Relaxed structures: P6222 CrSi2(10-10) on F-43m SiGe(110)

3 cells of CrSi2(10-10) on 4 of SiGe(110), with [1-21-3] along [1-10]; the film is strained by +3.5% and +1.2% in the plane and −0.6% along its normal. The learned potential PET-MAD placed the film on the substrate, for up to three pairs of terminations. DFT then relaxed up to 6 Å on each side of the interface, with the rest of the substrate held and the rest of the film rigid, and the same atoms of each slab alone.

The interface (54 Cr, 48 Ge, 8 H and 156 Si atoms), relaxed in r2SCAN+rVV10:
266
Lattice="7.8213 0 0 0 11.061 0 0 0 60.48" pbc="T T F"
H 1.962 3.64 7.035
H 5.872 3.64 7.035
H 1.962 9.171 7.035
H 5.872 9.171 7.035
H 0.014 0.519 7.065
H 3.924 0.519 7.065
H 0.014 6.05 7.065
H 3.924 6.05 7.065
Si 0.007 1.399 8.272
Si 3.918 1.399 8.272
Ge 1.963 2.748 8.287
Ge 5.874 2.748 8.287
Si 0.007 6.929 8.272
Si 3.918 6.929 8.272
Ge 1.963 8.278 8.287
Ge 5.874 8.278 8.287
Ge 0.007 0.002 10.207
Ge 3.918 0.002 10.207
Si 1.961 4.153 10.206
Si 5.872 4.153 10.206
Ge 0.007 5.533 10.207
Ge 3.918 5.533 10.207
Si 1.961 9.684 10.206
Si 5.872 9.684 10.206
Si 0.003 1.384 12.16
Si 3.913 1.384 12.16
Ge 1.959 2.766 12.162
Ge 5.87 2.766 12.162
Si 0.003 6.914 12.16
Si 3.913 6.914 12.16
Ge 1.959 8.297 12.162
Ge 5.87 8.297 12.162
Ge 0 0 14.116
Ge 3.911 0 14.116
Si 1.955 4.148 14.116
Si 5.866 4.148 14.116
Ge 0 5.53 14.116
Ge 3.911 5.53 14.116
Si 1.955 9.678 14.116
Si 5.866 9.678 14.116
Si 0 1.383 16.071
Si 3.911 1.383 16.071
Ge 1.955 2.765 16.071
Ge 5.866 2.765 16.071
Si 0 6.913 16.071
Si 3.911 6.913 16.071
Ge 1.955 8.296 16.071
Ge 5.866 8.296 16.071
Ge 0 0 18.026
Ge 3.911 0 18.026
Si 1.955 4.148 18.026
Si 5.866 4.148 18.026
Ge 0 5.53 18.026
Ge 3.911 5.53 18.026
Si 1.955 9.678 18.026
Si 5.866 9.678 18.026
Si 0 1.383 19.982
Si 3.911 1.383 19.982
Ge 1.955 2.765 19.982
Ge 5.866 2.765 19.982
Si 0 6.913 19.982
Si 3.911 6.913 19.982
Ge 1.955 8.296 19.982
Ge 5.866 8.296 19.982
Ge 0 0 21.937
Ge 3.911 0 21.937
Si 1.955 4.148 21.937
Si 5.866 4.148 21.937
Ge 0 5.53 21.937
Ge 3.911 5.53 21.937
Si 1.955 9.678 21.937
Si 5.866 9.678 21.937
Si 0 1.383 23.892
Si 3.911 1.383 23.892
Ge 1.955 2.765 23.892
Ge 5.866 2.765 23.892
Si 0 6.913 23.892
Si 3.911 6.913 23.892
Ge 1.955 8.296 23.892
Ge 5.866 8.296 23.892
Ge 7.811 0.014 25.836
Ge 3.91 5.51 25.837
Si 1.932 9.673 25.838
Ge 3.891 11.027 25.797
Si 1.943 4.133 25.875
Si 5.865 4.133 25.882
Ge 7.808 5.533 25.855
Si 5.863 9.686 25.889
Si 3.955 6.977 27.72
Si 3.937 1.284 27.753
Si 7.815 1.425 27.777
Si 7.766 6.942 27.797
Ge 1.952 8.272 27.779
Ge 2.01 2.743 27.852
Ge 5.805 2.762 27.864
Ge 5.854 8.38 27.923
Ge 7.711 10.956 29.579
Si 1.983 4.368 29.652
Ge 7.634 5.512 29.723
Ge 3.966 5.744 29.734
Ge 3.965 0.094 29.83
Si 2.121 9.599 29.763
Si 5.096 3.512 30.097
Si 5.736 9.474 30.199
Cr 5.941 5.461 31.336
Cr 3.446 1.962 31.377
Cr 0.468 9.426 31.356
Si 4.76 7.555 31.514
Si 7.478 0.632 31.858
Si 2.235 3.936 31.911
Si 2.459 8.217 32.236
Si 2.019 0.161 32.335
Si 7.231 7.421 32.257
Si 5.111 0.711 32.417
Si 4.638 3.785 32.468
Si 7.669 4.334 32.484
Cr 6.268 9.688 33
Cr 3.574 5.922 33.102
Cr 0.985 2.272 33.182
Si 1.215 6.255 33.608
Si 3.783 9.871 33.555
Si 3.403 1.929 33.721
Si 5.985 5.615 33.7
Si 0.795 9.321 33.703
Si 6.43 2.522 33.754
Si 4.919 7.789 34.188
Si 7.542 0.395 34.346
Si 2.306 4.117 34.369
Cr 2.094 0.083 34.945
Cr 7.289 7.492 34.909
Cr 2.511 8.084 34.925
Cr 5.159 0.709 34.969
Cr 4.706 3.776 34.978
Cr 7.734 4.416 34.99
Si 3.628 5.961 35.542
Si 6.213 9.609 35.548
Si 1.018 2.25 35.577
Si 3.401 1.931 36.22
Si 6.455 2.556 36.232
Si 5.995 5.629 36.221
Si 1.229 6.246 36.173
Si 0.788 9.308 36.211
Si 3.84 9.926 36.164
Cr 7.538 0.398 36.838
Cr 2.323 4.09 36.838
Cr 4.927 7.778 36.809
Si 2.096 0.103 37.433
Si 5.147 0.7 37.433
Si 4.703 3.79 37.433
Si 7.755 4.387 37.433
Si 7.311 7.477 37.433
Si 2.54 8.074 37.433
Si 1.013 2.241 38.08
Si 3.62 5.928 38.08
Si 6.228 9.615 38.08
Cr 3.405 1.934 38.695
Cr 6.442 2.553 38.697
Cr 6.013 5.621 38.695
Cr 1.227 6.24 38.697
Cr 0.798 9.308 38.695
Cr 3.834 9.927 38.697
Si 7.531 0.399 39.314
Si 2.317 4.086 39.314
Si 4.924 7.773 39.314
Si 2.101 0.085 39.962
Si 5.142 0.716 39.961
Si 4.708 3.772 39.962
Si 7.749 4.403 39.961
Si 7.315 7.459 39.962
Si 2.534 8.09 39.961
Cr 1.015 2.244 40.572
Cr 3.622 5.931 40.572
Cr 6.229 9.618 40.572
Si 3.4 1.946 41.188
Si 6.451 2.543 41.187
Si 6.007 5.633 41.188
Si 1.237 6.23 41.187
Si 0.793 9.32 41.188
Si 3.844 9.917 41.187
Si 7.531 0.398 41.835
Si 2.317 4.085 41.835
Si 4.924 7.772 41.835
Cr 2.102 0.091 42.45
Cr 4.709 3.778 42.45
Cr 7.316 7.465 42.45
Cr 5.138 0.71 42.451
Cr 7.745 4.397 42.451
Cr 2.531 8.084 42.451
Si 1.013 2.243 43.069
Si 3.62 5.93 43.069
Si 6.227 9.617 43.069
Si 3.404 1.929 43.716
Si 6.445 2.559 43.716
Si 6.011 5.616 43.716
Si 1.231 6.246 43.716
Si 0.797 9.303 43.716
Si 3.838 9.933 43.716
Cr 7.533 0.4 44.327
Cr 2.318 4.087 44.327
Cr 4.926 7.774 44.327
Si 2.096 0.103 44.942
Si 5.147 0.7 44.942
Si 4.703 3.79 44.942
Si 7.755 4.387 44.942
Si 7.311 7.477 44.942
Si 2.54 8.074 44.942
Si 1.013 2.241 45.589
Si 3.62 5.928 45.589
Si 6.228 9.615 45.589
Cr 3.405 1.934 46.205
Cr 6.442 2.553 46.206
Cr 6.013 5.621 46.205
Cr 1.227 6.24 46.206
Cr 0.798 9.308 46.205
Cr 3.834 9.927 46.206
Si 7.531 0.399 46.824
Si 2.317 4.086 46.824
Si 4.924 7.773 46.824
Si 2.101 0.085 47.471
Si 5.142 0.716 47.47
Si 4.708 3.772 47.471
Si 7.749 4.403 47.47
Si 7.315 7.459 47.471
Si 2.534 8.09 47.47
Cr 1.015 2.244 48.081
Cr 3.622 5.931 48.081
Cr 6.229 9.618 48.081
Si 3.406 1.946 48.704
Si 6.446 2.54 48.71
Si 6.013 5.633 48.704
Si 1.232 6.227 48.71
Si 0.799 9.32 48.704
Si 3.839 9.914 48.71
Si 7.529 0.399 49.358
Si 2.315 4.085 49.358
Si 4.922 7.772 49.358
Cr 2.106 0.089 49.931
Cr 5.138 0.714 49.943
Cr 4.713 3.776 49.931
Cr 7.745 4.401 49.943
Cr 7.32 7.463 49.931
Cr 2.531 8.088 49.943
Si 1.017 2.241 50.622
Si 3.624 5.928 50.622
Si 6.231 9.615 50.622
Si 3.399 1.892 51.225
Si 6.448 2.587 51.24
Si 6.006 5.579 51.225
Si 1.234 6.274 51.24
Si 0.792 9.266 51.225
Si 3.841 9.961 51.24
Cr 7.54 0.352 51.79
Cr 2.326 4.039 51.79
Cr 4.933 7.726 51.79
Si 5.198 0.717 52.593
Si 4.612 3.67 52.557
Si 7.805 4.404 52.593
Si 7.22 7.357 52.557
Si 2.591 8.091 52.593
Si 2.005 11.044 52.557
Si 0.941 2.194 53.127
Si 3.548 5.881 53.127
Si 6.155 9.568 53.127
Cr 6.472 2.536 53.527
Cr 1.258 6.223 53.527
Cr 3.865 9.91 53.527

The strained slab of P6222 CrSi2(10-10) alone (54 Cr and 108 Si atoms), relaxed in r2SCAN+rVV10:
162
Lattice="7.8213 0 0 0 11.061 0 0 0 35.84" pbc="T T F"
Cr 3.167 1.979 6.87
Cr 5.774 5.666 6.87
Cr 0.56 9.353 6.87
Si 7.362 0.331 7.272
Si 2.148 4.018 7.272
Si 4.755 7.705 7.272
Si 1.918 0.153 7.787
Si 4.525 3.84 7.787
Si 7.132 7.527 7.787
Si 4.942 0.74 7.874
Si 7.55 4.427 7.874
Si 2.335 8.114 7.874
Cr 0.833 2.279 8.583
Cr 3.44 5.966 8.583
Cr 6.047 9.653 8.584
Si 6.279 2.576 9.14
Si 1.065 6.263 9.14
Si 3.672 9.95 9.14
Si 3.249 1.994 9.174
Si 5.857 5.681 9.174
Si 0.642 9.368 9.174
Si 7.38 0.457 9.763
Si 2.166 4.144 9.763
Si 4.773 7.831 9.763
Cr 1.953 0.137 10.403
Cr 4.995 0.76 10.424
Cr 4.56 3.824 10.403
Cr 7.602 4.447 10.424
Cr 7.167 7.511 10.403
Cr 2.388 8.134 10.424
Si 0.872 2.292 11.015
Si 3.479 5.979 11.015
Si 6.086 9.665 11.015
Si 3.257 1.977 11.68
Si 6.309 2.599 11.663
Si 5.865 5.664 11.68
Si 1.094 6.285 11.663
Si 0.65 9.351 11.68
Si 3.701 9.973 11.663
Cr 7.395 0.44 12.294
Cr 2.181 4.127 12.294
Cr 4.788 7.814 12.294
Si 1.956 0.144 12.898
Si 5.007 0.741 12.898
Si 4.563 3.831 12.898
Si 7.614 4.428 12.898
Si 7.17 7.518 12.898
Si 2.4 8.115 12.898
Si 0.873 2.282 13.545
Si 3.48 5.969 13.545
Si 6.087 9.656 13.545
Cr 3.265 1.975 14.16
Cr 6.301 2.594 14.161
Cr 5.872 5.662 14.16
Cr 1.087 6.281 14.161
Cr 0.658 9.349 14.16
Cr 3.694 9.968 14.161
Si 7.391 0.44 14.779
Si 2.176 4.127 14.779
Si 4.784 7.814 14.779
Si 1.961 0.126 15.426
Si 5.002 0.757 15.426
Si 4.568 3.813 15.426
Si 7.609 4.444 15.426
Si 7.175 7.5 15.426
Si 2.394 8.131 15.426
Cr 0.875 2.285 16.037
Cr 3.482 5.972 16.037
Cr 6.089 9.659 16.037
Si 3.26 1.987 16.652
Si 6.311 2.584 16.652
Si 5.867 5.674 16.652
Si 1.097 6.271 16.652
Si 0.653 9.361 16.652
Si 3.704 9.958 16.652
Si 7.391 0.439 17.3
Si 2.177 4.126 17.3
Si 4.784 7.813 17.3
Cr 1.962 0.132 17.915
Cr 4.998 0.751 17.916
Cr 4.569 3.819 17.915
Cr 7.605 4.438 17.916
Cr 7.176 7.506 17.915
Cr 2.391 8.125 17.916
Si 0.873 2.284 18.534
Si 3.48 5.971 18.534
Si 6.087 9.658 18.534
Si 3.264 1.97 19.181
Si 6.305 2.6 19.18
Si 5.871 5.657 19.181
Si 1.091 6.287 19.18
Si 0.657 9.344 19.181
Si 3.698 9.974 19.18
Cr 7.393 0.441 19.791
Cr 2.178 4.128 19.791
Cr 4.785 7.815 19.791
Si 1.956 0.144 20.407
Si 5.007 0.741 20.407
Si 4.563 3.831 20.407
Si 7.614 4.428 20.407
Si 7.17 7.518 20.407
Si 2.4 8.115 20.407
Si 0.873 2.282 21.054
Si 3.48 5.969 21.054
Si 6.087 9.656 21.054
Cr 3.265 1.975 21.669
Cr 6.301 2.594 21.67
Cr 5.872 5.662 21.669
Cr 1.087 6.281 21.67
Cr 0.658 9.349 21.669
Cr 3.694 9.968 21.67
Si 7.391 0.44 22.288
Si 2.176 4.127 22.288
Si 4.784 7.814 22.288
Si 1.961 0.126 22.936
Si 5.002 0.757 22.935
Si 4.568 3.813 22.936
Si 7.609 4.444 22.935
Si 7.175 7.5 22.936
Si 2.394 8.131 22.935
Cr 0.875 2.285 23.546
Cr 3.482 5.972 23.546
Cr 6.089 9.659 23.546
Si 3.266 1.987 24.169
Si 6.306 2.581 24.174
Si 5.873 5.674 24.169
Si 1.091 6.268 24.174
Si 0.659 9.361 24.169
Si 3.699 9.955 24.174
Si 7.389 0.44 24.823
Si 2.175 4.127 24.823
Si 4.782 7.814 24.823
Cr 1.966 0.13 25.396
Cr 4.998 0.755 25.408
Cr 4.573 3.817 25.396
Cr 7.605 4.442 25.408
Cr 7.18 7.504 25.396
Cr 2.391 8.129 25.408
Si 0.877 2.282 26.086
Si 3.484 5.969 26.086
Si 6.091 9.656 26.086
Si 3.259 1.933 26.69
Si 6.308 2.628 26.705
Si 5.866 5.62 26.69
Si 1.094 6.315 26.705
Si 0.652 9.307 26.69
Si 3.701 10.002 26.705
Cr 7.4 0.393 27.255
Cr 2.186 4.08 27.255
Cr 4.793 7.767 27.255
Si 1.865 0.024 28.021
Si 4.472 3.711 28.021
Si 7.079 7.398 28.021
Si 5.058 0.758 28.058
Si 7.665 4.445 28.058
Si 2.451 8.132 28.058
Si 0.801 2.235 28.592
Si 3.408 5.922 28.592
Si 6.015 9.609 28.592
Cr 6.332 2.577 28.992
Cr 1.117 6.264 28.992
Cr 3.725 9.951 28.992
